Relaxed structures: P63/mmc RhTe(10-11) on P-6m2 MoP(10-11)

3 cells of RhTe(10-11) on 6 of MoP(10-11), with [01-1-1] along [11-2-3]; the film is strained by +2.0% and +0.4% in the plane and −1.4% along its normal. The learned potential PET-MAD placed the film on the substrate, for up to three pairs of terminations. DFT then relaxed up to 6 Å on each side of the interface, with the rest of the substrate held and the rest of the film rigid, and the same atoms of each slab alone.

The interface (36 Mo, 36 P, 24 Rh and 24 Te atoms), relaxed in r2SCAN+rVV10:
120
Lattice="-3.2292 8.4695 0 -8.073 -4.2347 0 0 0 35.84" pbc="T T F"
P -8.075 -3.061 6.572
P -9.69 1.174 6.572
P -6.461 1.174 6.572
P -3.231 1.174 6.572
P -8.075 5.409 6.572
P -4.846 5.409 6.572
Mo -8.075 -0.617 7.082
Mo -4.846 -0.617 7.082
Mo -1.617 -0.617 7.082
Mo -9.69 3.618 7.082
Mo -6.46 3.618 7.082
Mo -3.231 3.618 7.082
P -6.461 -1.264 8.712
P -3.232 -1.264 8.712
P -8.076 2.971 8.712
P -4.847 2.971 8.712
P -1.617 2.971 8.712
P -3.232 7.205 8.712
Mo -8.075 -3.096 9.073
Mo -9.69 1.138 9.073
Mo -6.46 1.138 9.073
Mo -3.231 1.138 9.073
Mo -8.075 5.373 9.073
Mo -4.846 5.373 9.073
P -8.076 0.536 10.805
P -4.847 0.536 10.805
P -1.617 0.536 10.805
P -9.69 4.771 10.805
P -6.461 4.771 10.805
P -3.232 4.771 10.805
Mo -6.46 -1.276 11.162
Mo -3.23 -1.276 11.162
Mo -8.074 2.959 11.162
Mo -4.845 2.959 11.162
Mo -1.616 2.959 11.162
Mo -3.23 7.194 11.162
P -8.066 -1.853 12.909
P -4.84 -1.851 12.906
P -9.69 2.384 12.921
P -6.455 2.392 12.925
P -3.226 2.386 12.919
P -4.842 6.62 12.919
Mo -8.078 0.576 13.241
Mo -4.835 0.573 13.247
Mo -1.607 0.568 13.255
Mo -9.684 4.804 13.255
Mo -6.452 4.809 13.26
Mo -3.232 4.806 13.259
P -6.459 0 14.946
P -3.223 -0.01 14.982
P -8.08 4.207 15.006
P -4.833 4.212 15.026
P -1.606 4.202 14.97
P -3.227 8.451 15.011
Mo -8.053 -1.851 15.343
Mo -4.853 -1.835 15.345
Mo -9.713 2.396 15.362
Mo -6.453 2.415 15.372
Mo -3.223 2.387 15.358
Mo -4.835 6.64 15.375
P -6.455 5.974 17.067
P -6.438 -2.488 17.166
P -1.606 1.742 17.236
P -8.103 1.779 17.152
P -4.835 1.774 17.227
P -3.237 5.96 17.213
Mo -6.481 -0.023 17.281
Mo -1.585 4.13 17.306
Mo -3.281 -0.041 17.396
Mo -11.281 4.216 17.43
Mo -8.06 4.186 17.415
Mo -4.872 4.202 17.424
Rh -7.754 -1.619 18.941
Rh -6.763 5.819 19.261
Rh -3.064 4.863 19.415
Rh -4.318 2.036 19.455
Te -10.245 2.968 19.713
Te -6.76 0.882 19.964
Te -2.909 -0.255 20.071
Rh -7.775 3.415 20.193
Rh -0.504 0.554 20.494
Te -1.678 3.024 20.546
Te -5.83 -2.455 20.591
Te -5.31 4.179 20.567
Rh -4.616 6.509 21.509
Rh -8.961 1.154 21.575
Rh -5 -0.091 21.712
Te -7.937 3.456 22.911
Te -0.34 0.73 23.029
Te -4.129 2.056 23.013
Rh -1.582 3.136 23.232
Rh -5.889 -2.505 23.255
Rh -5.332 4.481 23.27
Te -3.326 -1.547 23.416
Te -7.166 -0.094 23.442
Te -2.858 5.583 23.368
Rh -2.487 0.769 24.643
Rh -6.255 2.18 24.643
Rh -10.022 3.592 24.643
Te -5.919 -2.578 25.929
Te -1.614 3.069 25.929
Te -5.381 4.48 25.929
Rh -3.355 -1.506 26.169
Rh -7.123 -0.095 26.169
Rh -2.817 5.552 26.169
Te -4.585 0.913 26.274
Te -8.352 2.325 26.274
Te -4.047 7.971 26.274
Rh -8.05 -2.52 27.597
Rh -3.745 3.126 27.597
Rh -7.512 4.537 27.597
Rh -4.681 0.668 28.788
Rh -8.448 2.079 28.788
Rh -4.143 7.726 28.788
Te -3.402 -1.639 28.859
Te -7.169 -0.228 28.859
Te -2.864 5.419 28.859
Te -2.169 1.617 29.29
Te -5.937 3.029 29.29
Te -9.704 4.44 29.29

The strained slab of P63/mmc RhTe(10-11) alone (24 Rh and 24 Te atoms), relaxed in r2SCAN+rVV10:
48
Lattice="-3.2292 8.4695 0 -8.073 -4.2347 0 0 0 23.04" pbc="T T F"
Te -6.117 -3.017 6.705
Te -1.811 2.629 6.705
Te -5.579 4.041 6.705
Te -3.039 -0.63 7.056
Te -6.807 0.781 7.056
Te -2.501 6.427 7.055
Rh -0.534 0.28 7.37
Rh -4.301 1.692 7.37
Rh -8.069 3.104 7.37
Rh -7.695 -1.489 8.196
Rh -3.389 4.157 8.196
Rh -7.157 5.569 8.196
Rh -5.127 -0.346 9.02
Rh -8.895 1.065 9.02
Rh -4.589 6.712 9.02
Te -0.427 0.615 9.925
Te -4.195 2.027 9.925
Te -7.962 3.438 9.925
Rh -5.963 -2.6 10.336
Rh -1.658 3.046 10.336
Rh -5.425 4.457 10.336
Te -3.445 -1.611 10.56
Te -7.212 -0.199 10.56
Te -2.907 5.447 10.56
Rh -2.535 0.741 11.687
Rh -6.302 2.153 11.687
Rh -10.07 3.565 11.687
Te -5.967 -2.605 12.973
Te -1.661 3.041 12.973
Te -5.428 4.453 12.973
Rh -3.403 -1.534 13.213
Rh -7.17 -0.122 13.213
Rh -2.865 5.524 13.213
Te -4.633 0.886 13.318
Te -8.4 2.297 13.318
Te -4.094 7.944 13.318
Rh -8.098 -2.548 14.641
Rh -3.792 3.098 14.641
Rh -7.559 4.51 14.641
Rh -4.728 0.64 15.832
Rh -8.496 2.052 15.832
Rh -4.19 7.698 15.832
Te -3.449 -1.667 15.904
Te -7.217 -0.255 15.904
Te -2.911 5.391 15.904
Te -2.217 1.59 16.334
Te -5.984 3.001 16.334
Te -9.752 4.413 16.334

The interface (36 Mo, 36 P, 24 Rh and 24 Te atoms), relaxed in r2SCAN+rVV10:
120
Lattice="-3.2292 8.4695 0 -8.073 -4.2347 0 0 0 35.84" pbc="T T F"
P -8.075 -3.061 6.654
P -9.69 1.174 6.654
P -6.461 1.174 6.654
P -3.231 1.174 6.654
P -8.075 5.409 6.654
P -4.846 5.409 6.654
Mo -8.075 -0.617 7.165
Mo -4.846 -0.617 7.165
Mo -1.617 -0.617 7.165
Mo -9.69 3.618 7.165
Mo -6.46 3.618 7.165
Mo -3.231 3.618 7.165
P -6.461 -1.264 8.795
P -3.232 -1.264 8.795
P -8.076 2.971 8.795
P -4.847 2.971 8.795
P -1.617 2.971 8.795
P -3.232 7.205 8.795
Mo -8.075 -3.096 9.155
Mo -9.69 1.138 9.155
Mo -6.46 1.138 9.155
Mo -3.231 1.138 9.155
Mo -8.075 5.373 9.155
Mo -4.846 5.373 9.155
P -8.076 0.536 10.887
P -4.847 0.536 10.887
P -1.617 0.536 10.887
P -9.69 4.771 10.887
P -6.461 4.771 10.887
P -3.232 4.771 10.887
Mo -6.46 -1.276 11.245
Mo -3.23 -1.276 11.245
Mo -8.074 2.959 11.245
Mo -4.845 2.959 11.245
Mo -1.616 2.959 11.245
Mo -3.23 7.194 11.245
P -8.079 -1.848 13.003
P -4.839 -1.849 12.992
P -9.688 2.385 13.008
P -6.46 2.378 12.98
P -3.22 2.384 12.993
P -4.84 6.618 12.994
Mo -8.079 0.566 13.349
Mo -4.843 0.576 13.336
Mo -1.61 0.567 13.33
Mo -9.69 4.811 13.34
Mo -6.452 4.806 13.321
Mo -3.222 4.808 13.34
P -8.057 4.23 15.047
P -4.839 4.228 15.05
P -6.455 -0.036 15.065
P -3.232 0.01 15.067
P -1.626 4.236 15.132
P -3.223 8.448 15.081
Mo -4.834 -1.832 15.422
Mo -6.453 2.39 15.403
Mo -3.246 2.418 15.434
Mo -4.842 6.653 15.431
Mo -8.07 -1.833 15.469
Mo -9.666 2.404 15.464
P -6.405 -2.552 17.199
P -8.003 1.736 17.221
P -4.879 1.749 17.211
P -1.642 1.767 17.159
P -3.245 6.012 17.217
P -6.434 6.084 17.232
Mo -7.995 4.19 17.439
Mo -4.932 4.188 17.404
Mo -6.447 -0.13 17.453
Mo -3.22 -0.018 17.477
Mo -3.275 8.424 17.511
Mo -9.68 0.016 17.595
Rh -6.497 2.231 18.949
Rh -1.713 1.657 19.395
Te -7.409 -1.665 19.716
Te -3.446 3.661 19.659
Te -4.728 0.261 19.857
Rh -9.757 4.197 19.885
Te -7.069 4.778 19.908
Te -8.811 1.676 20.026
Te -4.217 7.602 19.952
Rh -4.798 5.313 21.232
Rh -5.362 -1.933 21.37
Rh -9.165 -0.581 21.414
Te -2.027 1.443 22.548
Te -5.727 2.9 22.553
Te -9.565 4.272 22.584
Rh -4.529 0.405 22.762
Rh -8.359 1.804 22.804
Rh -4.004 7.505 22.813
Te -2.794 5.044 23.034
Te -6.512 6.463 23.049
Te -7.053 -0.549 23.056
Rh -7.957 -2.832 24.267
Rh -3.646 2.764 24.31
Rh -7.358 4.174 24.285
Te -4.527 0.467 25.416
Te -8.294 1.878 25.416
Te -3.989 7.525 25.416
Rh -7.073 -0.593 25.71
Rh -2.767 5.053 25.71
Rh -6.534 6.465 25.71
Te -5.845 -3.01 25.994
Te -1.539 2.637 25.994
Te -5.306 4.048 25.994
Rh -2.462 0.257 27
Rh -6.23 1.668 27
Rh -9.997 3.08 27
Rh -5.011 -0.818 27.802
Rh -8.778 0.594 27.802
Rh -4.473 6.24 27.802
Rh -1.626 2.373 28.543
Rh -5.393 3.785 28.543
Rh -9.161 5.196 28.543
Te -0.363 0.039 28.925
Te -4.13 1.45 28.925
Te -7.898 2.862 28.925
Te -7.212 -0.961 29.241
Te -2.906 4.686 29.241
Te -6.674 6.097 29.241

The strained slab of P63/mmc RhTe(10-11) alone (24 Rh and 24 Te atoms), relaxed in r2SCAN+rVV10:
48
Lattice="-3.2292 8.4695 0 -8.073 -4.2347 0 0 0 23.04" pbc="T T F"
Te -7.674 -2.064 6.745
Te -3.368 3.582 6.746
Te -7.136 4.994 6.746
Te -4.603 0.311 7.074
Te -8.371 1.723 7.074
Te -4.066 7.369 7.074
Rh -2.108 1.229 7.276
Rh -5.875 2.64 7.276
Rh -9.643 4.052 7.276
Rh -5.479 -1.963 8.431
Rh -9.246 -0.551 8.431
Rh -4.94 5.095 8.432
Rh -4.532 0.5 9.794
Te -2.014 1.478 9.756
Rh -8.3 1.912 9.794
Te -5.782 2.889 9.757
Te -9.549 4.301 9.757
Rh -3.994 7.558 9.794
Te -7.112 -0.599 10.081
Te -2.806 5.047 10.08
Te -6.574 6.459 10.08
Rh -7.992 -2.91 11.427
Rh -3.686 2.736 11.427
Rh -7.454 4.148 11.427
Te -4.571 0.434 12.501
Te -8.338 1.845 12.501
Te -4.032 7.492 12.501
Rh -7.116 -0.626 12.795
Rh -2.811 5.02 12.795
Rh -6.578 6.432 12.795
Te -5.888 -3.042 13.079
Te -1.583 2.604 13.079
Te -5.35 4.015 13.079
Rh -2.506 0.224 14.086
Rh -6.273 1.635 14.086
Rh -10.041 3.047 14.086
Rh -5.055 -0.85 14.887
Rh -8.822 0.561 14.887
Rh -4.516 6.208 14.887
Rh -1.669 2.34 15.628
Rh -5.437 3.752 15.628
Rh -9.204 5.164 15.628
Te -0.406 0.006 16.01
Te -4.174 1.418 16.01
Te -7.941 2.829 16.01
Te -7.256 -0.994 16.326
Te -2.95 4.653 16.326
Te -6.718 6.064 16.326
